Relaxed structures from a DFT study of interstitial C at the (110) twin boundary in MnP-type NiSi

They can include metastable forms and reference structures, such as a clean host or a free molecule. Learned potentials proposed many of the starting structures, and made any amorphous part.

A periodic cell (CNi72Si72), relaxed in r2SCAN with the first 24 atoms held:
145
Lattice="5.5689 6.1081 0 -5.5689 6.1081 0 0 0 25.0817" pbc="T T T"
Ni -0.311 5.533 0.007
Ni -0.311 11.641 0.007
Si -0.963 3.313 0.412
Si -0.963 9.421 0.412
Si -1.763 7.01 0.972
Si 3.806 7.011 0.972
Ni 0.387 1.621 1.335
Ni -2.457 4.832 1.305
Ni 3.112 4.832 1.305
Ni 0.387 7.729 1.335
Si -4.619 5.471 1.932
Si 0.95 5.47 1.932
Si -1.834 2.417 23.15
Si -1.834 8.524 23.15
Ni -2.398 4.675 23.747
Ni 3.171 4.675 23.747
Ni 0.327 1.778 23.777
Ni 0.327 7.886 23.777
Si 1.022 3.957 24.109
Si 1.022 10.065 24.109
Si -3.747 6.367 24.67
Si 1.822 6.367 24.67
Ni -3.096 8.587 25.075
Ni 2.473 8.587 25.075
Si 1.883 3.086 2.23
Si 1.883 9.194 2.229
Ni -0.358 3.766 2.716
Ni -0.356 9.876 2.717
Ni -3.123 6.906 2.864
Ni 2.45 6.906 2.865
Si -0.913 1.543 3.267
Si -0.916 7.654 3.263
Si -1.855 5.177 3.62
Si 3.715 5.176 3.614
Ni -2.452 2.953 4.182
Ni -5.239 5.934 4.165
Ni 0.331 5.939 4.151
Ni -2.455 9.06 4.185
Si 0.922 3.678 4.628
Si 0.937 9.78 4.619
Si -3.735 7.366 5.084
Si 1.841 7.365 5.09
Ni -0.359 1.984 5.519
Ni 2.422 5.108 5.53
Ni -0.358 8.098 5.518
Ni -3.141 5.109 5.552
Si -0.956 5.822 6.046
Si 4.624 5.847 6.079
Si -1.898 3.37 6.441
Si -1.886 9.513 6.424
Ni 0.286 4.076 6.922
Ni 0.325 10.228 6.896
Ni -2.455 7.239 6.983
Ni 3.085 7.208 7.019
Si 0.883 7.963 7.446
Si 0.91 1.844 7.454
Si -3.722 5.531 7.842
Si 1.732 5.523 7.765
Ni -0.408 6.227 8.317
Ni 5.235 6.262 8.336
Ni 2.404 9.398 8.343
Ni 2.445 3.256 8.373
Si -0.922 9.948 8.784
Si -0.936 4.025 8.907
Si -1.894 7.634 9.285
Si 3.663 7.737 9.265
Ni 2.998 5.511 9.561
Ni 0.324 2.301 9.695
Ni 0.355 8.292 9.709
Ni -2.493 5.392 9.807
C -0.707 11.27 10.046
Si 0.854 6.045 10.281
Si -4.66 6.1 10.335
Si 1.892 3.712 10.615
Si 2.017 9.627 10.613
Ni -3.147 7.512 11.231
Ni -0.288 4.268 11.271
Ni 2.459 7.407 11.268
Ni 0.002 10.151 11.527
Si -0.995 2.068 11.617
Si -0.983 8.138 11.609
Si 3.91 5.605 11.756
Si -1.789 5.782 12.168
Ni 0.345 0.554 12.602
Ni -2.41 3.563 12.598
Ni 3.149 3.563 12.56
Ni 0.36 6.587 12.563
Si 0.995 2.78 12.993
Si 1 8.822 13.069
Si -3.767 5.182 13.527
Si 1.897 5.215 13.472
Ni -0.305 4.484 13.912
Ni -3.046 7.378 13.864
Ni 2.47 7.418 13.979
Ni -0.351 10.613 13.96
Si -0.88 6.746 14.492
Si 4.649 6.76 14.482
Si -1.831 3.051 14.832
Si -1.853 9.136 14.816
Ni 0.385 2.361 15.313
Ni 0.37 8.467 15.349
Ni -2.413 5.339 15.431
Ni 3.147 5.332 15.4
Si 0.952 4.594 15.834
Si 0.953 10.703 15.845
Si 1.881 7.048 16.238
Si -3.685 7.062 16.197
Ni -0.313 6.305 16.734
Ni 5.252 6.309 16.727
Ni 2.468 3.182 16.763
Ni 2.472 9.284 16.774
Si -0.911 2.447 17.227
Si -0.928 8.561 17.239
Si -1.826 4.884 17.649
Si 3.738 4.892 17.642
Ni 0.367 4.153 18.095
Ni -2.427 7.135 18.149
Ni 0.365 10.26 18.097
Ni 3.15 7.144 18.165
Si -4.624 6.423 18.633
Si 0.948 6.423 18.64
Si 1.877 2.749 19.02
Si 1.873 8.857 19.028
Ni -0.319 2.031 19.519
Ni -0.322 8.137 19.52
Ni -3.108 5.017 19.557
Ni 2.464 5.019 19.559
Si -0.913 4.288 20.001
Si -0.912 10.396 20
Si -1.83 6.717 20.443
Si 3.744 6.717 20.45
Ni -2.427 2.869 20.926
Ni -5.212 5.996 20.893
Ni 0.355 5.995 20.895
Ni -2.427 8.977 20.925
Si 0.945 2.114 21.457
Si 0.944 8.222 21.46
Si -3.682 4.586 21.813
Si 1.887 4.585 21.813
Ni -0.323 3.844 22.223
Ni -0.322 9.953 22.224
Ni -3.125 6.813 22.355
Ni 2.444 6.812 22.358
Si -0.891 6.134 22.849
Si 4.679 6.135 22.848

A periodic cell (CNi72Si72), relaxed in r2SCAN with the first 24 atoms held:
145
Lattice="5.5689 6.1081 0 -5.5689 6.1081 0 0 0 25.0817" pbc="T T T"
Ni -0.311 5.533 0.007
Ni -0.311 11.641 0.007
Si -0.963 3.313 0.412
Si -0.963 9.421 0.412
Si -1.763 7.01 0.972
Si 3.806 7.011 0.972
Ni 0.387 1.621 1.335
Ni -2.457 4.832 1.305
Ni 3.112 4.832 1.305
Ni 0.387 7.729 1.335
Si -4.619 5.471 1.932
Si 0.95 5.47 1.932
Si -1.834 2.417 23.15
Si -1.834 8.524 23.15
Ni -2.398 4.675 23.747
Ni 3.171 4.675 23.747
Ni 0.327 1.778 23.777
Ni 0.327 7.886 23.777
Si 1.022 3.957 24.109
Si 1.022 10.065 24.109
Si -3.747 6.367 24.67
Si 1.822 6.367 24.67
Ni -3.096 8.587 25.075
Ni 2.473 8.587 25.075
Si 1.884 3.091 2.229
Si 1.88 9.199 2.233
Ni -0.351 3.769 2.727
Ni -0.35 9.879 2.736
Ni -3.114 6.913 2.851
Ni 2.45 6.917 2.857
Si -0.914 1.547 3.263
Si -0.908 7.657 3.268
Si -1.846 5.189 3.625
Si 3.72 5.19 3.624
Ni -2.447 2.969 4.183
Ni -5.223 5.944 4.152
Ni 0.348 5.944 4.153
Ni -2.439 9.076 4.18
Si 0.95 3.691 4.633
Si 0.936 9.811 4.663
Si -3.707 7.367 5.067
Si 1.841 7.38 5.069
Ni -0.341 2.001 5.503
Ni -0.343 8.119 5.525
Ni -3.12 5.117 5.566
Ni 2.449 5.114 5.564
Si -0.92 5.844 6.057
Si 4.651 5.837 6.062
Si -1.847 3.411 6.434
Si -1.86 9.517 6.437
Ni 0.342 4.131 6.921
Ni 3.116 7.241 6.964
Ni -2.401 7.265 6.976
Ni 0.291 10.222 7.006
Si 0.955 1.885 7.394
Si 0.929 7.977 7.433
Si 1.856 5.541 7.842
Si -3.703 5.574 7.838
Ni 5.307 6.315 8.234
Ni 2.46 3.23 8.335
Ni 2.409 9.46 8.323
Ni -0.301 6.259 8.354
Si -0.907 4.039 8.886
Si -1.01 10.301 9.038
Si 3.682 7.806 9.107
Si -1.873 7.645 9.248
C 2.64 4.905 9.482
Ni 0.287 8.454 9.638
Ni 0.314 2.264 9.68
Ni -2.435 5.431 9.79
Si -4.653 6.041 10.278
Ni 4.114 6.049 10.341
Si 0.962 6.064 10.287
Si 1.893 9.785 10.604
Si 1.826 3.653 10.666
Ni -0.313 4.297 11.207
Ni -3.178 7.535 11.174
Ni 2.344 7.598 11.241
Ni -0.201 10.314 11.413
Si -1.044 2.067 11.566
Si -1.021 8.21 11.572
Si -1.836 5.809 12.12
Ni 0.312 0.494 12.534
Ni -2.437 3.58 12.546
Si 3.72 5.723 12.467
Ni 0.308 6.598 12.522
Ni 3.047 3.515 12.601
Si 0.988 8.824 12.95
Si 0.903 2.665 13.043
Si -3.808 5.126 13.505
Si 1.681 5.1 13.539
Ni -3.081 7.303 13.837
Ni -0.412 4.41 13.903
Ni 2.466 7.295 13.867
Ni -0.388 10.523 13.932
Si -0.924 6.675 14.47
Si 4.651 6.715 14.512
Si -1.91 2.967 14.804
Si -1.884 9.046 14.822
Ni 0.343 2.299 15.338
Ni 0.356 8.392 15.289
Ni -2.455 5.268 15.411
Ni 3.109 5.252 15.397
Si 0.897 4.525 15.847
Si 0.916 10.633 15.833
Si -3.7 7.001 16.194
Si 1.861 6.991 16.197
Ni 5.229 6.249 16.719
Ni -0.343 6.257 16.723
Ni 2.442 3.119 16.765
Ni 2.439 9.227 16.762
Si -0.948 2.409 17.236
Si -0.933 8.514 17.213
Si -1.865 4.844 17.642
Si 3.706 4.84 17.637
Ni 0.339 4.117 18.1
Ni -2.445 7.101 18.146
Ni 3.118 7.098 18.147
Ni 0.34 10.224 18.088
Si -4.648 6.392 18.628
Si 0.921 6.39 18.629
Si 1.861 2.718 19.024
Si 1.86 8.829 19.023
Ni -0.337 2.008 19.518
Ni -0.336 8.115 19.511
Ni -3.127 4.996 19.558
Ni 2.445 4.994 19.558
Si -0.929 4.27 20.003
Si -0.925 10.377 19.999
Si -1.845 6.701 20.441
Si 3.723 6.699 20.441
Ni -2.441 2.853 20.927
Ni -5.226 5.982 20.891
Ni 0.343 5.981 20.89
Ni -2.439 8.96 20.925
Si 0.933 2.102 21.457
Si 0.93 8.21 21.454
Si -3.688 4.579 21.813
Si 1.883 4.579 21.813
Ni -0.327 3.84 22.224
Ni -0.327 9.948 22.222
Ni -3.13 6.808 22.357
Ni 2.438 6.809 22.356
Si -0.892 6.133 22.848
Si 4.676 6.133 22.848

A periodic cell (CNi72Si72), relaxed in r2SCAN with the first 24 atoms held:
145
Lattice="5.5689 6.1081 0 -5.5689 6.1081 0 0 0 25.0817" pbc="T T T"
Ni -0.311 5.533 0.007
Ni -0.311 11.641 0.007
Si -0.963 3.313 0.412
Si -0.963 9.421 0.412
Si -1.763 7.01 0.972
Si 3.806 7.011 0.972
Ni 0.387 1.621 1.335
Ni -2.457 4.832 1.305
Ni 3.112 4.832 1.305
Ni 0.387 7.729 1.335
Si -4.619 5.471 1.932
Si 0.95 5.47 1.932
Si -1.834 2.417 23.15
Si -1.834 8.524 23.15
Ni -2.398 4.675 23.747
Ni 3.171 4.675 23.747
Ni 0.327 1.778 23.777
Ni 0.327 7.886 23.777
Si 1.022 3.957 24.109
Si 1.022 10.065 24.109
Si -3.747 6.367 24.67
Si 1.822 6.367 24.67
Ni -3.096 8.587 25.075
Ni 2.473 8.587 25.075
Si 1.888 3.083 2.231
Si 1.891 9.191 2.234
Ni -0.35 3.766 2.725
Ni -0.346 9.869 2.724
Ni -3.114 6.903 2.858
Ni 2.456 6.902 2.861
Si -0.905 1.539 3.269
Si -0.907 7.643 3.264
Si -1.854 5.171 3.63
Si 3.725 5.171 3.619
Ni -2.439 2.946 4.191
Ni -5.222 5.929 4.155
Ni 0.342 5.927 4.155
Ni -2.44 9.053 4.186
Si 0.943 3.664 4.63
Si 0.948 9.781 4.635
Si -3.713 7.349 5.082
Si 1.857 7.35 5.084
Ni -0.341 1.97 5.528
Ni 2.446 5.094 5.546
Ni -0.34 8.084 5.513
Ni -3.124 5.096 5.572
Si -0.932 5.823 6.062
Si 4.642 5.808 6.055
Si -1.863 3.373 6.445
Si -1.857 9.487 6.44
Ni 0.329 4.087 6.911
Ni 0.35 10.205 6.923
Ni -2.443 7.225 6.992
Ni 3.128 7.205 7
Si 0.925 1.841 7.444
Si 0.925 7.954 7.434
Si 1.797 5.514 7.8
Si -3.721 5.519 7.876
Ni -0.347 6.243 8.329
Ni 5.239 6.234 8.316
Ni 2.452 9.371 8.35
Ni 2.447 3.251 8.361
Si -0.912 4.014 8.88
Si -0.904 10.103 8.853
Si -1.872 7.649 9.254
Si 3.702 7.659 9.255
Ni 3.119 5.425 9.623
Ni 0.339 2.257 9.689
Ni 0.344 8.396 9.668
Ni -2.42 5.426 9.788
Si -4.652 6.083 10.294
Si 0.915 6.108 10.287
Si 1.855 3.728 10.594
Si 1.897 9.811 10.59
Ni -0.309 4.4 11.231
Ni -3.162 7.581 11.185
Ni 2.382 7.598 11.201
Ni -0.239 10.375 11.253
Si -1.014 2.309 11.508
Si -1.003 8.239 11.558
Si 3.584 5.513 11.79
Si -1.823 5.909 12.144
Ni 0.357 0.63 12.525
Ni -2.479 3.747 12.549
Ni 0.333 6.686 12.547
Ni 3.088 3.559 12.603
C 3.937 7.073 12.637
Si 0.98 2.836 13.01
Si 0.953 8.952 12.96
Si -3.823 5.263 13.54
Si 1.764 5.222 13.568
Ni -0.381 4.498 13.909
Ni -3.093 7.414 13.87
Ni 2.424 7.512 13.94
Ni -0.363 10.593 13.934
Si 4.584 6.744 14.453
Si -0.919 6.763 14.48
Si -1.868 9.144 14.832
Si -1.903 3.111 14.85
Ni 0.304 2.343 15.287
Ni 0.363 8.468 15.31
Ni 3.114 5.317 15.427
Ni -2.452 5.366 15.427
Si 0.9 4.577 15.846
Si 0.912 10.709 15.844
Si -3.732 7.08 16.196
Si 1.857 7.05 16.224
Ni -0.337 6.318 16.723
Ni 5.216 6.321 16.726
Ni 2.44 3.18 16.765
Ni 2.432 9.308 16.785
Si -0.943 2.465 17.228
Si -0.932 8.564 17.225
Si -1.85 4.904 17.65
Si 3.71 4.894 17.656
Ni 0.342 4.164 18.106
Ni -2.451 7.154 18.139
Ni 0.338 10.273 18.096
Ni 3.122 7.153 18.154
Si -4.651 6.434 18.628
Si 0.926 6.435 18.635
Si 1.854 2.759 19.026
Si 1.849 8.866 19.033
Ni -0.34 2.042 19.52
Ni -0.342 8.146 19.521
Ni -3.131 5.029 19.554
Ni 2.439 5.029 19.567
Si -0.936 4.299 20.005
Si -0.934 10.406 20.002
Si -1.847 6.724 20.439
Si 3.726 6.726 20.444
Ni -2.442 2.876 20.929
Ni -5.227 6.003 20.891
Ni 0.341 6.001 20.895
Ni -2.441 8.98 20.926
Si 0.934 2.119 21.456
Si 0.933 8.227 21.458
Si -3.694 4.594 21.813
Si 1.877 4.591 21.817
Ni -0.331 3.85 22.223
Ni -0.332 9.958 22.224
Ni -3.134 6.818 22.355
Ni 2.435 6.818 22.356
Si -0.898 6.138 22.85
Si 4.672 6.138 22.85

A periodic cell (CNi72Si72), relaxed in r2SCAN with the first 24 atoms held:
145
Lattice="5.5689 6.1081 0 -5.5689 6.1081 0 0 0 25.0817" pbc="T T T"
Ni -0.311 5.533 0.007
Ni -0.311 11.641 0.007
Si -0.963 3.313 0.412
Si -0.963 9.421 0.412
Si -1.763 7.01 0.972
Si 3.806 7.011 0.972
Ni 0.387 1.621 1.335
Ni -2.457 4.832 1.305
Ni 3.112 4.832 1.305
Ni 0.387 7.729 1.335
Si -4.619 5.471 1.932
Si 0.95 5.47 1.932
Si -1.834 2.417 23.15
Si -1.834 8.524 23.15
Ni -2.398 4.675 23.747
Ni 3.171 4.675 23.747
Ni 0.327 1.778 23.777
Ni 0.327 7.886 23.777
Si 1.022 3.957 24.109
Si 1.022 10.065 24.109
Si -3.747 6.367 24.67
Si 1.822 6.367 24.67
Ni -3.096 8.587 25.075
Ni 2.473 8.587 25.075
Si 1.886 3.086 2.233
Si 1.881 9.198 2.228
Ni -0.351 3.771 2.719
Ni -0.355 9.885 2.73
Ni -3.12 6.906 2.864
Ni 2.455 6.911 2.853
Si -0.921 7.652 3.242
Si -0.905 1.549 3.265
Si -1.845 5.185 3.629
Si 3.717 5.19 3.641
Ni 0.341 5.944 4.146
Ni -2.437 2.964 4.174
Ni -5.227 5.946 4.168
Ni -2.444 9.075 4.183
Si 0.952 3.695 4.628
Si 0.956 9.808 4.62
Si -3.707 7.373 5.091
Si 1.866 7.363 5.063
Ni -0.327 1.998 5.511
Ni -0.383 8.122 5.454
Ni -3.12 5.125 5.559
Ni 2.434 5.128 5.587
Si -0.926 5.844 6.06
Si 4.616 5.866 6.07
Si -1.825 3.407 6.41
Si -1.882 9.502 6.451
Ni 0.352 4.112 6.912
Ni 0.32 10.263 6.904
Ni -2.443 7.24 7.012
Ni 3.096 7.229 7.033
Si 0.912 8.075 7.25
Si 0.908 1.835 7.446
Si -3.714 5.524 7.892
Si 1.79 5.541 7.883
Ni -3.038 3.348 8.288
Ni -0.379 6.177 8.307
Ni 2.408 3.269 8.37
Ni 5.21 6.213 8.369
Si -0.982 10.119 8.823
Si -0.894 3.989 8.881
Si -1.912 7.606 9.274
Ni 1.273 7.675 9.343
Si 3.689 7.655 9.311
Ni 0.315 2.208 9.685
Ni 3.076 5.403 9.784
Ni -2.443 5.343 9.864
C -0.328 8.728 9.919
Si -4.671 5.995 10.323
Si 0.863 5.877 10.498
Si 1.857 3.598 10.627
Si 1.782 9.59 10.562
Ni -3.159 7.452 11.231
Ni -0.356 4.189 11.27
Ni -0.314 10.369 11.254
Ni 2.482 7.401 11.412
Si -0.989 2.037 11.623
Si -1.02 8.197 11.623
Si 3.801 5.733 12.184
Si -1.807 5.768 12.154
Ni -2.454 3.563 12.54
Ni 0.347 0.493 12.589
Ni 3.085 3.543 12.569
Ni 0.306 6.634 12.611
Si 0.958 2.726 13.001
Si 1.002 8.858 12.963
Si 1.781 5.159 13.541
Si -3.774 5.139 13.551
Ni -0.371 4.447 13.908
Ni -3.106 7.332 13.894
Ni 2.463 7.345 13.939
Ni -0.375 10.551 13.897
Si -0.958 6.697 14.519
Si 4.642 6.706 14.507
Si -1.88 2.998 14.805
Si -1.88 9.09 14.808
Ni 0.351 2.315 15.315
Ni 0.349 8.416 15.281
Ni -2.452 5.277 15.448
Ni 3.121 5.282 15.43
Si 0.909 4.544 15.844
Si 0.9 10.648 15.841
Si -3.709 7.02 16.21
Si 1.852 7.016 16.213
Ni -0.34 6.264 16.738
Ni 5.23 6.268 16.733
Ni 2.449 3.143 16.765
Ni 2.444 9.246 16.761
Si -0.937 2.419 17.223
Si -0.931 8.526 17.209
Si -1.856 4.848 17.662
Si 3.716 4.852 17.654
Ni 0.345 4.123 18.099
Ni 3.125 7.114 18.148
Ni 0.345 10.231 18.095
Ni -2.441 7.113 18.15
Si -4.641 6.397 18.637
Si 0.928 6.397 18.637
Si 1.865 2.727 19.023
Si 1.863 8.837 19.023
Ni -0.333 2.014 19.516
Ni -0.333 8.121 19.512
Ni -3.123 5.001 19.567
Ni 2.448 5 19.563
Si -0.923 4.274 20.006
Si -0.922 10.382 20.003
Si -1.84 6.705 20.444
Si 3.729 6.704 20.443
Ni -2.438 2.856 20.927
Ni -5.223 5.986 20.897
Ni 0.346 5.986 20.895
Ni -2.437 8.963 20.925
Si 0.935 2.105 21.457
Si 0.933 8.213 21.455
Si -3.687 4.58 21.817
Si 1.884 4.58 21.814
Ni -0.326 3.841 22.224
Ni -0.327 9.949 22.225
Ni -3.129 6.81 22.359
Ni 2.439 6.81 22.357
Si -0.893 6.134 22.849
Si 4.675 6.134 22.851

A periodic cell (CNi72Si72), relaxed in r2SCAN with the first 24 atoms held:
145
Lattice="5.5689 6.1081 0 -5.5689 6.1081 0 0 0 25.0817" pbc="T T T"
Ni -0.311 5.533 0.007
Ni -0.311 11.641 0.007
Si -0.963 3.313 0.412
Si -0.963 9.421 0.412
Si -1.763 7.01 0.972
Si 3.806 7.011 0.972
Ni 0.387 1.621 1.335
Ni -2.457 4.832 1.305
Ni 3.112 4.832 1.305
Ni 0.387 7.729 1.335
Si -4.619 5.471 1.932
Si 0.95 5.47 1.932
Si -1.834 2.417 23.15
Si -1.834 8.524 23.15
Ni -2.398 4.675 23.747
Ni 3.171 4.675 23.747
Ni 0.327 1.778 23.777
Ni 0.327 7.886 23.777
Si 1.022 3.957 24.109
Si 1.022 10.065 24.109
Si -3.747 6.367 24.67
Si 1.822 6.367 24.67
Ni -3.096 8.587 25.075
Ni 2.473 8.587 25.075
Si 1.891 3.081 2.233
Si 1.894 9.189 2.233
Ni -0.342 3.758 2.728
Ni -0.341 9.865 2.725
Ni -3.108 6.897 2.857
Ni 2.461 6.898 2.857
Si -0.899 1.529 3.267
Si -0.899 7.637 3.266
Si -1.848 5.163 3.63
Si 3.725 5.164 3.623
Ni -2.433 2.937 4.188
Ni -5.215 5.917 4.153
Ni 0.352 5.916 4.155
Ni -2.433 9.045 4.185
Si 0.952 3.66 4.642
Si 0.952 9.769 4.64
Si -3.703 7.336 5.077
Si 1.865 7.336 5.074
Ni -0.33 1.96 5.519
Ni -0.33 8.068 5.516
Ni -3.112 5.077 5.572
Ni 2.46 5.079 5.562
Si -0.916 5.796 6.059
Si 4.662 5.79 6.056
Si -1.846 3.362 6.45
Si -1.848 9.468 6.444
Ni 0.348 4.076 6.939
Ni 0.359 10.181 6.936
Ni -2.429 7.199 6.985
Ni 3.147 7.196 6.973
Si 0.949 1.818 7.424
Si 0.948 7.919 7.418
Si 1.861 5.493 7.85
Si -3.697 5.489 7.878
Ni -0.332 6.216 8.313
Ni 5.262 6.211 8.314
Ni 2.459 3.236 8.358
Ni 2.459 9.341 8.355
Si -0.913 3.996 8.89
Si -0.919 10.087 8.854
Si -1.876 7.613 9.243
Si 3.75 7.629 9.208
Ni 0.377 2.272 9.64
Ni 0.333 8.361 9.627
Ni 3.164 5.391 9.742
Ni -2.418 5.393 9.807
Si -4.655 6.084 10.298
Si 0.907 6.074 10.26
Si 1.87 3.711 10.606
Si 1.839 9.804 10.591
Ni 2.413 7.587 11.068
Ni -0.305 4.335 11.216
Ni -3.131 7.519 11.202
Ni -0.309 10.397 11.198
Si -0.999 2.189 11.503
Si -0.967 8.227 11.532
Si 3.853 5.798 11.995
Si -1.746 5.866 12.144
Ni 3.133 3.527 12.53
Ni -2.484 3.676 12.517
Ni 0.288 0.64 12.562
Ni 0.417 6.776 12.57
C 2.359 6.572 12.729
Si 0.953 2.842 12.919
Si 0.917 9.082 13.011
Si -3.786 5.304 13.527
Si 1.845 5.053 13.609
Ni -0.359 4.593 13.883
Ni -3.104 7.46 13.88
Ni -0.43 10.722 13.901
Ni 2.363 7.691 14.228
Si -0.929 6.827 14.486
Si 4.564 6.859 14.485
Si -1.812 3.199 14.817
Si -1.902 9.23 14.816
Ni 0.351 2.436 15.289
Ni -2.457 5.43 15.439
Ni 0.288 8.569 15.364
Ni 3.095 5.407 15.487
Si 0.901 10.789 15.827
Si 0.878 4.666 15.865
Si -3.748 7.13 16.209
Si 1.769 7.089 16.351
Ni 5.201 6.373 16.729
Ni 2.431 9.317 16.705
Ni 2.414 3.238 16.772
Ni -0.387 6.368 16.755
Si -0.94 2.501 17.231
Si -0.992 8.621 17.25
Si -1.885 4.914 17.65
Si 3.703 4.938 17.672
Ni 0.322 4.201 18.12
Ni -2.476 7.183 18.149
Ni 0.331 10.295 18.082
Ni 3.121 7.202 18.199
Si -4.665 6.457 18.637
Si 0.906 6.463 18.667
Si 1.838 2.791 19.03
Si 1.838 8.91 19.014
Ni -0.348 2.069 19.537
Ni -0.356 8.177 19.536
Ni -3.147 5.051 19.562
Ni 2.431 5.055 19.579
Si -0.958 4.324 20.008
Si -0.939 10.429 20.002
Si -1.858 6.745 20.445
Si 3.729 6.738 20.465
Ni -2.453 2.885 20.92
Ni -5.231 6.018 20.899
Ni 0.33 6.015 20.902
Ni -2.447 8.998 20.93
Si 0.935 2.133 21.462
Si 0.929 8.238 21.465
Si -3.699 4.602 21.817
Si 1.868 4.603 21.823
Ni -0.34 3.856 22.22
Ni -0.336 9.967 22.223
Ni -3.141 6.826 22.36
Ni 2.428 6.827 22.363
Si -0.905 6.143 22.854
Si 4.668 6.142 22.854

A periodic cell (CNi72Si72), relaxed in r2SCAN with the first 24 atoms held:
145
Lattice="5.5689 6.1081 0 -5.5689 6.1081 0 0 0 25.0817" pbc="T T T"
Ni -0.311 5.533 0.007
Ni -0.311 11.641 0.007
Si -0.963 3.313 0.412
Si -0.963 9.421 0.412
Si -1.763 7.01 0.972
Si 3.806 7.011 0.972
Ni 0.387 1.621 1.335
Ni -2.457 4.832 1.305
Ni 3.112 4.832 1.305
Ni 0.387 7.729 1.335
Si -4.619 5.471 1.932
Si 0.95 5.47 1.932
Si -1.834 2.417 23.15
Si -1.834 8.524 23.15
Ni -2.398 4.675 23.747
Ni 3.171 4.675 23.747
Ni 0.327 1.778 23.777
Ni 0.327 7.886 23.777
Si 1.022 3.957 24.109
Si 1.022 10.065 24.109
Si -3.747 6.367 24.67
Si 1.822 6.367 24.67
Ni -3.096 8.587 25.075
Ni 2.473 8.587 25.075
Si 1.892 3.082 2.234
Si 1.896 9.19 2.237
Ni -0.336 3.762 2.743
Ni -0.338 9.873 2.73
Ni -3.105 6.9 2.858
Ni 2.465 6.9 2.859
Si -0.896 1.532 3.267
Si -0.89 7.643 3.265
Si -1.838 5.175 3.636
Si 3.733 5.176 3.64
Ni -2.42 2.947 4.198
Ni -5.21 5.933 4.166
Ni 0.364 5.932 4.16
Ni -2.418 9.055 4.175
Si 0.971 9.776 4.633
Si 0.959 3.687 4.664
Si 1.897 7.334 5.096
Si -3.691 7.363 5.073
Ni -0.323 1.976 5.522
Ni -0.293 8.057 5.518
Ni -3.11 5.098 5.575
Ni 2.492 5.081 5.596
Si -0.917 5.802 6.076
Si 4.685 5.811 6.094
Si -1.759 9.482 6.394
Si -1.855 3.381 6.46
Ni 0.342 4.104 6.934
Ni 0.403 10.171 6.934
Ni -2.455 7.193 7.012
Ni 3.172 7.23 7.012
Si 0.903 1.668 7.418
Si 0.94 7.934 7.468
Si -3.703 5.469 7.915
Si 1.876 5.571 7.882
Ni 2.576 3.328 8.221
Ni -0.343 6.198 8.338
Ni 5.207 6.126 8.388
Ni 2.507 9.306 8.409
C 0.711 3.007 8.649
Si -0.877 10.041 8.906
Si -0.887 3.921 9.024
Si -1.912 7.59 9.258
Si 3.551 7.473 9.362
Ni 0.306 8.27 9.711
Ni -2.443 5.317 9.838
Ni 3.06 5.245 9.855
Ni 0.079 1.886 10.139
Si -4.665 5.889 10.333
Si 0.787 5.907 10.326
Si 1.702 3.474 10.426
Si 1.836 9.677 10.651
Ni -3.196 7.453 11.225
Ni 2.229 7.374 11.265
Ni -0.345 10.289 11.275
Ni -0.409 4.186 11.353
Si -1.083 8.148 11.576
Si -1.308 2.018 11.826
Si 3.686 5.686 12.102
Si -1.883 5.767 12.178
Ni 0.235 0.524 12.514
Ni 3.024 3.536 12.501
Ni -2.584 3.597 12.649
Ni 0.234 6.602 12.578
Si 0.894 2.762 12.897
Si 0.848 8.852 12.991
Si -3.895 5.198 13.545
Si 1.724 5.162 13.501
Ni -3.173 7.366 13.84
Ni -0.431 4.464 13.92
Ni 2.413 7.381 13.868
Ni -0.463 10.579 13.894
Si -1.004 6.733 14.489
Si 4.591 6.737 14.466
Si -1.93 3.006 14.838
Si -1.956 9.117 14.779
Ni 0.302 2.342 15.298
Ni 0.284 8.442 15.303
Ni -2.512 5.309 15.416
Ni 3.071 5.316 15.394
Si 0.875 4.573 15.822
Si 0.847 10.668 15.832
Si -3.761 7.043 16.189
Si 1.814 7.045 16.192
Ni 2.4 3.16 16.745
Ni -0.384 6.29 16.714
Ni 5.185 6.295 16.715
Ni 2.394 9.27 16.766
Si -0.977 2.438 17.22
Si -0.985 8.55 17.216
Si -1.892 4.87 17.639
Si 3.672 4.874 17.63
Ni 0.31 4.139 18.08
Ni -2.483 7.126 18.134
Ni 3.088 7.128 18.14
Ni 0.306 10.25 18.09
Si -4.676 6.414 18.621
Si 0.891 6.412 18.622
Si 1.834 2.745 19.016
Si 1.83 8.852 19.023
Ni -0.361 2.028 19.513
Ni -0.364 8.135 19.508
Ni -3.15 5.016 19.555
Ni 2.418 5.017 19.552
Si -0.949 4.288 19.996
Si -0.953 10.397 19.997
Si -1.864 6.715 20.435
Si 3.704 6.715 20.437
Ni -2.458 2.867 20.924
Ni -5.244 5.996 20.886
Ni 0.326 5.996 20.887
Ni -2.458 8.975 20.921
Si 0.92 2.113 21.45
Si 0.916 8.22 21.451
Si -3.702 4.591 21.813
Si 1.868 4.592 21.811
Ni -0.337 3.849 22.22
Ni -0.339 9.957 22.22
Ni -3.142 6.818 22.354
Ni 2.427 6.818 22.356
Si -0.902 6.139 22.847
Si 4.666 6.139 22.847
